Relaxed structures from a DFT study of a Ga vacancy near the interface of Al2O3 on GaN(0001)

They can include metastable forms and reference structures, such as a clean host or a free molecule. Learned potentials proposed many of the starting structures, and made any amorphous part.

A periodic cell (Al52Ga74H4N75O79, charge -3), relaxed in r2SCAN:
284
Lattice="11.4785 0 0 -0.4415 11.47 0 -0.3313 -0.3754 23.6772" pbc="T T T"
N 7.854 5.507 0.028
N 0.784 10.097 0.01
N 8.732 2.463 0.095
N 2.524 4.014 0.082
N 10.945 4.801 0.079
N 6.953 8.559 0.132
N 6.533 0.182 0.213
N 0.328 1.699 0.167
N 4.744 6.271 0.154
N 1.679 7.072 0.231
N 3.901 9.374 0.176
N 10.035 7.843 0.277
N 9.142 10.891 0.275
Ga 5.154 1.492 0.674
Ga 2.15 2.201 0.7
Ga 7.351 3.747 0.675
Ga 2.535 10.635 0.739
Ga 8.293 0.743 0.85
Ga 10.469 3.029 0.752
Ga 4.308 4.479 0.758
Ga 1.208 5.253 0.789
Ga 9.575 6.01 0.793
Ga 6.549 6.757 0.773
Ga 3.475 7.579 0.811
Ga 0.335 8.367 0.824
Ga 5.665 9.838 0.823
Ga 10.957 11.348 0.787
Ga 8.674 9.086 0.884
N 5.181 1.459 2.648
N 2.107 2.221 2.651
N 10.494 2.994 2.697
N 7.39 3.744 2.665
N 4.303 4.505 2.708
N 1.219 5.279 2.722
N 9.608 6.029 2.734
N 6.525 6.803 2.723
N 3.434 7.575 2.732
N 0.349 8.348 2.743
N 5.645 9.873 2.746
N 2.534 10.639 2.684
N 10.946 11.393 2.714
N 8.278 0.711 2.764
N 8.712 9.104 2.789
Ga 3.424 0.953 3.344
Ga 5.635 3.229 3.343
Ga 6.5 0.201 3.38
Ga 0.347 1.716 3.355
Ga 8.726 2.499 3.377
Ga 2.538 3.994 3.366
Ga 10.937 4.768 3.395
Ga 7.839 5.516 3.366
Ga 4.755 6.292 3.366
Ga 1.666 7.063 3.393
Ga 10.055 7.822 3.392
Ga 6.95 8.588 3.416
Ga 3.861 9.373 3.372
Ga 0.788 10.131 3.411
Ga 9.174 10.899 3.398
N 6.505 0.2 5.316
N 3.417 0.969 5.272
N 0.347 1.728 5.283
N 8.739 2.487 5.323
N 5.64 3.241 5.292
N 2.536 4.011 5.313
N 10.94 4.776 5.335
N 7.847 5.535 5.306
N 4.757 6.306 5.308
N 1.668 7.062 5.312
N 10.05 7.833 5.311
N 6.956 8.607 5.343
N 3.863 9.367 5.293
N 0.777 10.131 5.319
N 9.167 10.896 5.316
Ga 4.309 4.518 5.934
Ga 11.391 -0.066 6.032
Ga 8.288 0.688 5.981
Ga 5.164 1.459 5.97
Ga 2.096 2.217 5.973
Ga 10.517 2.98 5.995
Ga 7.406 3.754 5.958
Ga 1.223 5.301 6.006
Ga 9.617 6.064 5.981
Ga 6.527 6.816 5.954
Ga 3.418 7.595 5.955
Ga 0.344 8.36 6.041
Ga 8.748 9.116 5.978
Ga 5.61 9.886 5.98
Ga 2.526 10.648 6.018
N 11.266 0.064 7.867
N 8.244 0.694 7.923
N 5.173 1.508 7.91
N 2.097 2.228 7.928
N 10.51 3.024 7.944
N 7.409 3.764 7.903
N 4.316 4.538 7.878
N 9.575 6.047 7.917
N 6.534 6.833 7.893
N 3.428 7.591 7.896
N 0.307 8.176 7.876
N 8.76 9.115 7.918
N 5.649 9.883 7.916
N 2.691 10.703 7.852
N 1.238 5.261 7.968
Ga 6.479 0.218 8.54
Ga 8.746 2.464 8.516
Ga 5.637 3.263 8.502
Ga 2.566 3.989 8.536
Ga 7.841 5.552 8.543
Ga 4.756 6.337 8.481
Ga 6.992 8.642 8.506
Ga 3.809 9.41 8.527
Ga 3.385 0.909 8.559
Ga 0.341 1.656 8.593
Ga 10.905 4.807 8.56
Ga 1.647 7.126 8.56
Ga 10.11 7.846 8.565
Ga 9.238 10.91 8.556
N 4.779 6.352 10.412
N 6.996 8.686 10.447
N 6.468 0.269 10.518
N 8.735 2.479 10.468
N 5.634 3.284 10.453
N 2.602 3.998 10.52
N 7.809 5.557 10.51
N 10.062 7.778 10.539
N 3.858 9.396 10.488
N 9.205 10.925 10.526
N 3.392 0.963 10.555
N 0.338 1.676 10.624
N 10.871 4.782 10.555
N 1.696 7.042 10.571
N 0.802 10.038 10.768
Ga 7.409 3.75 11.026
Ga 1.218 5.247 10.997
Ga 5.625 9.926 11.041
Ga 5.128 1.544 11.112
Ga 10.475 2.962 11.103
Ga 4.373 4.598 11.057
Ga 6.515 6.896 11.051
Ga 3.47 7.618 11.076
Ga 8.789 9.143 11.063
Ga 8.28 0.69 11.155
Ga 2.093 2.235 11.165
Ga 0.351 8.308 11.198
Ga 2.495 10.62 11.162
Ga 9.532 6.062 11.254
Ga -0.486 11.277 11.255
H 8.254 0.696 12.694
O 1.123 5.029 12.849
O 6.593 7.384 12.83
O 7.361 3.43 12.878
O 4.784 4.834 12.919
O 3.862 7.509 12.895
O 9.061 9.027 12.919
O 5.368 9.94 12.884
O 4.769 2.091 12.961
O 1.903 2.461 13.114
O 10.426 3.017 13.061
O 8.991 6.163 13.115
O 2.615 10.959 13.126
O 0.203 7.932 13.196
O -0.317 10.864 13.188
Al 8.155 7.713 13.644
Al 5.711 3.454 13.737
Al 0.555 3.556 13.769
Al 5.315 8.323 13.795
Al 8.782 2.914 13.874
Al 3.973 6.079 13.931
Al 0.807 6.431 13.891
Al 4.199 10.766 13.938
Al 10.577 9.293 14.003
Al 3.357 2.203 14.1
Al 1.583 -0.217 14.307
O 8.679 1.337 14.742
O -0.39 5.493 14.775
O 2.381 6.224 14.785
O 5.517 0.459 14.944
Al 9.309 5.774 14.898
O 6.954 8.604 14.87
O 4.145 3.593 14.979
O 4.24 9.345 14.989
O 5.084 6.824 15.051
O 9.524 7.656 15.119
O 3.06 0.849 15.231
O 0.447 0.901 15.195
O 6.68 2.972 15.218
O 9.022 4.02 15.192
O 9.475 10.246 15.248
Al 10.183 0.505 15.338
O 0.782 9.757 15.267
Al 7.028 1.144 15.544
O 0.841 3.447 15.524
O 7.502 5.899 15.672
Al 7.996 9.594 15.944
Al 6.493 7.293 16.124
Al 7.493 4.193 16.313
Al 4.475 0.839 16.48
Al -0.138 4.813 16.451
O 7.239 11.055 16.517
Al 2.331 6.408 16.551
Al 0.548 2.005 16.667
Al 4.348 3.935 16.711
Al 4.012 9.093 16.672
O 10.294 1.338 16.884
O 2.497 8.159 16.877
Al 0.985 9.203 16.897
O 9.728 5.767 16.979
Al 9.618 7.546 17.013
O 0.744 6.16 17.087
O 7.962 8.247 17.12
O 6.138 1.4 17.157
O 3.827 2.36 17.308
O 5.296 8.015 17.345
O 5.926 4.483 17.372
O 3.279 5.198 17.422
O 10.806 8.831 17.419
O 3.941 10.726 17.422
O -0.231 3.47 17.669
O 8.478 3.759 17.802
Al 7.152 0.343 18.036
O 1.478 1.409 18.131
Al 9.604 2.44 18.058
O 1.567 9.892 18.488
Al 9.075 5.314 18.681
O 8.475 1.161 18.761
Al 3.284 2.329 18.977
O 9.715 7.215 19.011
Al 5.059 7.658 19.062
Al 10.254 9.249 19.098
Al 1.498 -0.003 19.218
Al 5.892 4.626 19.188
O 5.888 10.777 19.21
O 2.099 3.676 19.336
O 8.665 10.086 19.328
Al 4.068 10.651 19.328
O -0.651 10.978 19.295
Al 0.267 3.429 19.448
Al 2.921 5.303 19.363
O 4.645 5.999 19.436
O 3.737 8.807 19.395
O 1.696 6.643 19.505
O 3.388 0.609 19.59
O 10.539 2.127 19.604
O 10.645 4.919 19.609
Al 1.938 8.447 19.644
Al 9.831 0.451 19.679
O 4.793 3.276 19.682
O 7.531 5.206 19.695
Al -0.18 6.646 19.802
Al 7.093 9.674 19.843
O 6.485 8.08 19.927
O 0.121 8.501 20.067
O 1.561 -0.26 21.129
O 6.714 2.077 21.335
O 0.54 3.596 21.339
O 3.045 5.116 21.3
O 3.971 10.622 21.302
O 9.275 0.596 21.409
O 3.391 2.284 21.542
O 5.803 4.774 21.531
O 2.038 8.677 21.459
Al 5.231 2.944 21.561
O 8.936 3.852 21.581
Al 7.596 5.132 21.646
O 10.819 6.36 21.573
O 7.218 9.751 21.613
Al 3.158 0.459 21.67
O 8.022 6.922 21.711
O 4.815 7.644 21.726
O 10.009 9.267 21.716
Al 0.462 9.599 21.749
Al 10.594 4.542 21.85
Al 8.333 2.125 21.886
Al 2.232 3.639 21.886
Al 6.622 8.062 21.881
Al 4.47 5.894 21.973
Al 3.66 9.012 22.01
Al 9.629 7.531 22.134
Al 8.737 10.462 22.145
H -0.019 1.309 22.823
H 6.238 -0.219 22.87
H 1.335 6.722 22.889
N 3.087 0.516 23.634
N 5.252 2.875 23.638

A periodic cell (Al52Ga74H4N75O79, charge -2, net moment 1 μB), relaxed in r2SCAN:
284
Lattice="11.4785 0 0 -0.4415 11.47 0 -0.3313 -0.3754 23.6772" pbc="T T T"
N 7.869 5.502 0.028
N 0.798 10.094 0.018
N 8.746 2.461 0.101
N 2.53 4.012 0.074
N 10.961 4.791 0.117
N 6.968 8.558 0.138
N 6.544 0.177 0.219
N 0.34 1.694 0.177
N 4.755 6.269 0.159
N 1.69 7.066 0.238
N 3.912 9.37 0.18
N 10.052 7.838 0.275
N 9.16 10.894 0.27
Ga 5.165 1.488 0.678
Ga 2.162 2.199 0.705
Ga 7.362 3.743 0.682
Ga 2.549 10.632 0.747
Ga 10.479 3.014 0.776
Ga 4.317 4.473 0.756
Ga 1.23 5.25 0.809
Ga 9.584 6.011 0.808
Ga 6.562 6.756 0.777
Ga 3.486 7.577 0.82
Ga 0.349 8.364 0.833
Ga 5.675 9.834 0.83
Ga 10.971 11.343 0.798
Ga 8.304 0.736 0.853
Ga 8.691 9.087 0.884
N 5.188 1.449 2.652
N 2.114 2.211 2.657
N 10.501 2.982 2.714
N 7.397 3.736 2.669
N 4.309 4.496 2.707
N 1.229 5.271 2.737
N 9.614 6.023 2.745
N 6.533 6.793 2.725
N 3.439 7.567 2.742
N 2.541 10.629 2.693
N 10.954 11.382 2.725
N 8.287 0.7 2.768
N 0.356 8.339 2.752
N 8.723 9.096 2.792
N 5.652 9.862 2.753
Ga 3.43 0.941 3.35
Ga 5.64 3.219 3.344
Ga 6.507 0.191 3.381
Ga 0.355 1.703 3.367
Ga 8.729 2.488 3.384
Ga 2.547 3.983 3.372
Ga 10.944 4.758 3.401
Ga 7.844 5.507 3.372
Ga 4.762 6.281 3.368
Ga 1.672 7.057 3.407
Ga 10.064 7.815 3.405
Ga 6.959 8.578 3.418
Ga 3.868 9.364 3.382
Ga 0.796 10.12 3.422
Ga 9.181 10.889 3.407
N 6.507 0.185 5.318
N 3.419 0.949 5.281
N 0.347 1.708 5.296
N 8.737 2.472 5.329
N 5.642 3.227 5.292
N 2.539 3.994 5.318
N 10.941 4.761 5.342
N 7.848 5.519 5.313
N 4.759 6.292 5.31
N 1.665 7.053 5.331
N 10.058 7.819 5.33
N 6.959 8.592 5.348
N 3.864 9.354 5.307
N 0.779 10.115 5.333
N 9.169 10.882 5.328
Ga 4.313 4.502 5.934
Ga 11.391 -0.086 6.046
Ga 8.285 0.674 5.984
Ga 5.168 1.445 5.966
Ga 2.098 2.199 5.974
Ga 10.514 2.965 5.994
Ga 7.404 3.739 5.964
Ga 1.224 5.283 6.005
Ga 9.616 6.046 5.985
Ga 6.528 6.801 5.958
Ga 3.422 7.578 5.959
Ga 8.748 9.099 5.983
Ga 5.615 9.872 5.983
Ga 2.526 10.631 6.032
Ga 0.348 8.354 6.066
N 11.275 0.02 7.892
N 8.238 0.675 7.929
N 5.168 1.484 7.904
N 2.093 2.205 7.929
N 10.502 3 7.944
N 7.402 3.742 7.911
N 4.315 4.516 7.877
N 9.574 6.025 7.925
N 6.533 6.812 7.9
N 3.427 7.569 7.902
N 0.312 8.187 7.922
N 8.754 9.09 7.926
N 5.646 9.868 7.924
N 2.662 10.669 7.881
N 1.232 5.243 7.968
Ga 8.738 2.445 8.524
Ga 5.629 3.235 8.51
Ga 2.566 3.967 8.528
Ga 4.755 6.311 8.482
Ga 6.984 8.62 8.511
Ga 3.815 9.384 8.523
Ga 9.218 10.889 8.547
Ga 6.47 0.207 8.555
Ga 3.391 0.889 8.556
Ga 0.332 1.638 8.577
Ga 10.903 4.78 8.56
Ga 7.835 5.527 8.551
Ga 1.651 7.095 8.561
Ga 10.099 7.819 8.568
N 4.772 6.323 10.412
N 6.448 0.261 10.533
N 3.386 0.923 10.543
N 8.727 2.454 10.478
N 5.617 3.25 10.455
N 2.599 3.966 10.501
N 7.798 5.525 10.525
N 10.05 7.741 10.547
N 6.986 8.659 10.455
N 3.854 9.363 10.488
N 9.182 10.887 10.523
N 0.325 1.643 10.604
N 10.87 4.75 10.557
N 1.698 7.01 10.577
N 0.792 9.986 10.912
Ga 7.383 3.714 11.041
Ga 1.224 5.202 10.991
Ga 5.626 9.915 11.045
Ga 10.467 2.933 11.11
Ga 4.364 4.565 11.058
Ga 6.502 6.867 11.058
Ga 3.478 7.585 11.087
Ga 8.773 9.107 11.076
Ga -0.115 -0.166 11.232
Ga 8.256 0.671 11.163
Ga 5.097 1.536 11.19
Ga 2.098 2.2 11.152
Ga 2.57 10.612 11.193
Ga 9.522 6.013 11.252
Ga 0.316 8.168 11.255
H 8.295 0.646 12.704
O 1.122 4.994 12.841
O 6.588 7.36 12.838
O 7.31 3.359 12.881
O 4.791 4.812 12.903
O 3.88 7.5 12.902
O 9.079 8.964 12.924
O 5.361 9.965 12.882
O 4.66 2.043 13.003
O 1.831 2.402 13.003
O 10.408 2.99 13.077
O 9.032 6.123 13.138
O -0.239 10.714 13.082
O 2.6 10.848 13.109
O 0.21 7.823 13.193
Al 8.149 7.666 13.644
Al 5.618 3.369 13.747
Al 0.553 3.528 13.763
Al 5.309 8.349 13.794
Al 8.748 2.897 13.865
Al 4.019 6.056 13.928
Al 0.836 6.345 13.93
Al 4.196 10.836 13.942
Al 10.584 9.195 14.045
Al 1.157 11.155 14.279
Al 2.983 2.383 14.376
O 8.662 1.336 14.757
O -0.294 5.241 14.839
O 2.418 6.202 14.773
Al 9.344 5.731 14.903
O 6.977 8.603 14.852
O 5.543 0.466 14.979
O 4.134 3.673 14.992
O 4.275 9.39 14.986
O 0.429 0.791 15.133
O 5.087 6.838 15.072
O 9.645 7.62 15.111
O 3.059 0.775 15.228
O 6.638 2.978 15.237
O 8.972 4.01 15.176
O 0.739 9.649 15.229
O 9.461 10.244 15.21
Al 10.163 0.502 15.348
O 1.423 3.135 15.315
Al 7.027 1.172 15.571
O 7.532 5.931 15.669
Al 7.978 9.628 15.925
Al 6.507 7.31 16.123
Al 7.468 4.212 16.291
Al 4.496 0.847 16.479
Al 2.412 6.491 16.516
O 7.258 11.078 16.537
Al 0.683 1.979 16.58
Al -0.16 5.062 16.627
Al 4.35 3.981 16.722
Al 4.077 9.149 16.672
O 10.367 1.431 16.823
O 0.748 6.479 16.946
O 2.584 8.217 16.854
Al 0.988 9.128 16.882
O 9.73 5.823 16.969
Al 9.629 7.61 17.013
O 7.98 8.277 17.088
O 6.154 1.423 17.19
O 3.843 2.382 17.282
O 5.931 4.524 17.381
O 3.241 5.229 17.425
O 5.337 8.049 17.353
O 10.782 8.903 17.43
O 3.983 10.756 17.449
O 0.006 3.544 17.485
O 8.52 3.806 17.77
Al 9.596 2.453 17.996
Al 7.163 0.357 18.055
O 1.527 1.39 18.092
O 1.568 9.869 18.47
O 8.514 1.183 18.725
Al 9.069 5.354 18.689
Al 3.321 2.328 18.964
O 9.708 7.234 19.004
Al 5.079 7.677 19.067
Al 10.274 9.298 19.114
Al 1.538 -0.01 19.196
Al 5.903 4.639 19.207
O 5.917 10.797 19.239
O 2.144 3.678 19.334
O 8.686 10.124 19.338
Al 4.099 10.662 19.35
O -0.623 11.02 19.303
Al 0.322 3.472 19.369
O 10.724 4.963 19.425
Al 2.939 5.322 19.372
O 4.659 6.014 19.426
O 3.756 8.82 19.408
O 10.579 2.196 19.489
O 1.692 6.647 19.471
O 3.407 0.612 19.59
Al 1.953 8.454 19.643
Al 9.869 0.503 19.665
O 4.817 3.275 19.676
O 7.549 5.209 19.701
Al -0.182 6.668 19.803
O 6.509 8.095 19.931
Al 7.121 9.687 19.856
O 0.129 8.505 20.069
O 1.588 -0.27 21.125
O 6.741 2.094 21.329
O 0.545 3.631 21.298
O 3.056 5.132 21.296
O 3.986 10.627 21.313
O 9.323 0.633 21.395
O 3.406 2.289 21.543
O 5.816 4.779 21.52
O 10.789 6.317 21.541
O 2.051 8.665 21.459
Al 5.247 2.944 21.565
O 8.974 3.86 21.57
O 7.247 9.763 21.623
Al 3.171 0.463 21.68
Al 7.613 5.136 21.657
O 8.029 6.926 21.714
O 4.833 7.648 21.728
O 10.028 9.267 21.715
Al 0.484 9.601 21.761
Al 8.353 2.138 21.898
Al 2.24 3.646 21.872
Al 10.618 4.521 21.922
Al 6.638 8.074 21.889
Al 4.485 5.9 21.981
Al 3.673 9.012 22.013
Al 9.638 7.529 22.133
Al 8.769 10.483 22.136
H -0.013 1.3 22.834
H 6.248 -0.228 22.876
H 1.355 6.714 22.895
N 3.098 0.515 23.64
N 5.265 2.871 23.637

A periodic cell (Al52Ga74H4N75O79, charge +3), relaxed in r2SCAN:
284
Lattice="11.4785 0 0 -0.4415 11.47 0 -0.3313 -0.3754 23.6772" pbc="T T T"
N 7.851 5.496 0.048
N 8.735 2.46 0.115
N 2.527 4.006 0.064
N 10.945 4.786 0.11
N 0.793 10.086 0.052
N 6.536 0.173 0.238
N 0.336 1.695 0.179
N 4.749 6.264 0.173
N 6.957 8.555 0.16
N 3.906 9.365 0.18
N 1.682 7.063 0.265
N 10.036 7.833 0.317
N 9.146 10.895 0.284
Ga 5.16 1.487 0.655
Ga 2.161 2.2 0.671
Ga 10.47 3.012 0.746
Ga 7.347 3.736 0.661
Ga 4.31 4.466 0.732
Ga 2.555 10.633 0.705
Ga 8.294 0.737 0.841
Ga 1.219 5.23 0.762
Ga 9.567 5.99 0.778
Ga 6.554 6.75 0.762
Ga 3.49 7.576 0.791
Ga 0.337 8.354 0.815
Ga 5.666 9.831 0.812
Ga 10.956 11.349 0.757
Ga 8.67 9.095 0.868
N 5.19 1.442 2.669
N 2.114 2.203 2.667
N 10.501 2.971 2.717
N 7.396 3.722 2.682
N 4.309 4.492 2.714
N 1.224 5.248 2.727
N 9.604 5.996 2.749
N 6.534 6.789 2.74
N 2.557 10.633 2.692
N 10.943 11.391 2.721
N 8.289 0.689 2.784
N 3.449 7.568 2.751
N 0.349 8.321 2.802
N 8.71 9.101 2.812
N 5.643 9.859 2.769
Ga 3.441 0.949 3.311
Ga 0.357 1.711 3.326
Ga 5.641 3.215 3.317
Ga 2.556 3.974 3.335
Ga 7.83 5.486 3.345
Ga 4.771 6.268 3.338
Ga 1.704 7.008 3.31
Ga 10.01 7.782 3.306
Ga 3.87 9.363 3.344
Ga 0.805 10.149 3.279
Ga 6.51 0.189 3.359
Ga 8.727 2.483 3.357
Ga 10.94 4.74 3.364
Ga 6.942 8.57 3.393
Ga 9.178 10.891 3.374
N 6.53 0.179 5.326
N 3.421 0.937 5.307
N 0.362 1.686 5.32
N 8.749 2.457 5.329
N 5.64 3.22 5.296
N 2.543 3.993 5.311
N 10.944 4.735 5.34
N 7.844 5.507 5.315
N 4.757 6.298 5.311
N 1.675 7.023 5.324
N 10.036 7.787 5.331
N 3.843 9.367 5.338
N 0.789 10.113 5.268
N 6.958 8.595 5.356
N 9.214 10.87 5.365
Ga 0.339 8.313 5.509
Ga -0.055 -0.09 5.899
Ga 5.195 1.445 5.939
Ga 7.407 3.719 5.938
Ga 4.321 4.502 5.911
Ga 9.603 5.988 5.943
Ga 6.532 6.792 5.934
Ga 3.438 7.567 5.923
Ga 2.52 10.642 5.882
Ga 8.302 0.675 5.961
Ga 2.116 2.221 5.958
Ga 10.509 2.946 5.974
Ga 1.218 5.242 5.963
Ga 8.733 9.088 5.95
Ga 5.623 9.88 5.952
N 8.374 0.606 7.92
N 5.157 1.414 7.892
N 2.119 2.259 7.919
N 10.552 2.895 7.943
N 7.422 3.693 7.895
N 4.326 4.531 7.864
N 1.193 5.277 7.946
N 9.608 5.976 7.906
N 6.556 6.822 7.888
N 3.392 7.599 7.883
N 8.775 9.074 7.911
N 5.532 9.894 7.905
N 2.175 10.68 7.963
N -0.149 11.237 7.992
N 0.854 10.296 8.235
Ga 5.631 3.215 8.504
Ga 4.806 6.3 8.498
Ga 6.901 8.639 8.525
Ga 6.529 0.193 8.564
Ga 3.391 0.993 8.613
Ga 8.76 2.411 8.556
Ga 2.607 3.988 8.563
Ga 10.901 4.704 8.614
Ga 7.801 5.468 8.569
Ga 3.743 9.381 8.57
Ga 9.29 10.813 8.611
Ga 0.436 1.69 8.67
Ga 1.888 6.851 8.706
Ga 9.727 7.663 8.723
N 5.633 3.259 10.417
N 4.78 6.339 10.407
N 6.989 8.682 10.44
N 6.501 0.257 10.494
N 3.402 0.927 10.534
N 8.751 2.443 10.481
N 2.607 3.987 10.508
N 7.818 5.531 10.518
N 3.833 9.398 10.472
N 9.254 10.886 10.517
N 0.364 1.634 10.627
N 10.875 4.731 10.565
N 1.701 7.021 10.572
N 10.062 7.741 10.555
N 0.805 10.018 10.645
Ga 7.395 3.706 11.058
Ga 4.392 4.564 11.087
Ga 1.213 5.19 11.054
Ga 6.519 6.874 11.094
Ga 3.512 7.616 11.125
Ga 8.76 9.138 11.141
Ga 5.625 9.942 11.072
Ga 8.293 0.665 11.184
Ga 5.158 1.524 11.173
Ga 2.141 2.215 11.241
Ga 10.478 2.908 11.178
Ga 2.51 10.619 11.232
Ga 9.534 5.983 11.336
Ga 0.347 8.271 11.269
Ga -0.479 11.263 11.315
H 8.347 0.539 12.71
O 6.608 7.408 12.836
O 4.785 1.952 12.924
O 7.323 3.353 12.864
O 4.803 4.795 12.906
O 1.103 5.041 12.858
O 3.902 7.521 12.897
O 9.089 8.957 12.93
O 5.324 10.012 12.87
O 1.836 2.469 13.048
O 10.396 3.012 13.088
O 9.043 6.122 13.148
O 0.224 7.838 13.142
O -0.247 10.724 13.116
O 2.56 10.846 13.098
Al 8.158 7.673 13.706
Al 5.608 3.307 13.755
Al 0.504 3.607 13.827
Al 5.316 8.409 13.833
Al 8.718 2.91 13.913
Al 4.057 6.072 13.927
Al 0.851 6.395 13.973
Al 4.161 10.922 13.958
Al 10.582 9.209 14.109
Al 1.143 11.13 14.346
Al 2.846 2.398 14.537
O 8.663 1.324 14.737
O -0.268 5.227 14.843
O 2.457 6.199 14.75
O 6.975 8.64 14.858
O 5.55 0.499 15.005
O 4.129 3.604 14.982
Al 9.359 5.737 14.951
O 4.273 9.445 14.98
O 5.102 6.876 15.063
O 9.646 7.633 15.1
O 3.07 0.733 15.205
O 0.44 0.772 15.223
O 6.675 2.988 15.212
O 8.981 4.027 15.196
O 0.707 9.585 15.226
O 9.447 10.262 15.227
Al 10.159 0.521 15.39
O 1.376 3.142 15.358
Al 7.041 1.181 15.597
O 7.545 5.965 15.655
Al 7.964 9.662 15.956
Al 6.512 7.336 16.147
Al 7.455 4.239 16.29
Al 4.517 0.858 16.506
Al 2.463 6.53 16.492
O 7.257 11.113 16.57
Al 0.635 2.019 16.662
Al 4.327 3.976 16.72
Al -0.11 5.138 16.655
Al 4.097 9.192 16.674
O 10.323 1.538 16.823
O 0.751 6.644 16.79
O 2.637 8.237 16.847
Al 0.966 9.005 16.883
O 9.757 5.84 16.965
Al 9.606 7.622 17.047
O 7.964 8.287 17.091
O 6.156 1.469 17.207
O 3.804 2.378 17.266
O 5.907 4.545 17.349
O 3.196 5.219 17.407
O 5.339 8.073 17.361
O 10.743 8.92 17.437
O 0.094 3.639 17.524
O 3.993 10.78 17.473
O 8.492 3.848 17.778
Al 9.504 2.464 18.045
Al 7.128 0.378 18.089
O 1.521 1.424 18.143
O 1.54 9.835 18.462
Al 9.054 5.373 18.714
O 8.482 1.184 18.772
Al 3.274 2.318 18.954
O 9.684 7.217 19.01
Al 5.069 7.685 19.071
Al 10.278 9.342 19.112
Al 1.539 -0.027 19.193
Al 5.879 4.643 19.179
O 5.906 10.799 19.264
O -0.629 11.052 19.296
Al 0.311 3.483 19.386
O 2.143 3.685 19.396
Al 2.913 5.337 19.377
O 4.635 6.016 19.416
O 1.641 6.651 19.43
O 3.743 8.82 19.449
O 8.689 10.134 19.394
Al 4.096 10.661 19.373
O 10.547 2.224 19.485
O 10.686 4.965 19.496
O 3.389 0.603 19.608
Al 1.933 8.453 19.65
Al 9.865 0.521 19.691
O 4.807 3.269 19.657
O 7.515 5.217 19.708
Al -0.217 6.683 19.842
O 6.498 8.096 19.947
Al 7.112 9.691 19.873
O 0.095 8.521 20.093
O 1.577 -0.289 21.141
O 0.523 3.61 21.319
O 3.024 5.166 21.31
O 3.979 10.628 21.336
O 9.331 0.644 21.425
O 6.72 2.07 21.354
Al 5.232 2.936 21.524
O 5.792 4.765 21.543
O 2.029 8.636 21.479
O 3.411 2.29 21.558
O 8.942 3.86 21.585
Al 7.586 5.131 21.634
O 10.785 6.335 21.586
O 7.23 9.762 21.649
Al 3.163 0.462 21.657
O 8.016 6.918 21.744
Al 2.232 3.647 21.83
O 4.83 7.64 21.753
O 10.024 9.266 21.776
Al 0.468 9.587 21.757
Al 8.337 2.135 21.894
Al 10.594 4.522 21.883
Al 6.626 8.07 21.882
Al 4.473 5.896 21.978
Al 3.662 9.001 21.988
Al 8.756 10.484 22.131
Al 9.619 7.533 22.155
H -0.017 1.31 22.834
H 6.242 -0.232 22.892
H 1.345 6.724 22.92
N 3.092 0.517 23.648
N 5.259 2.864 23.661
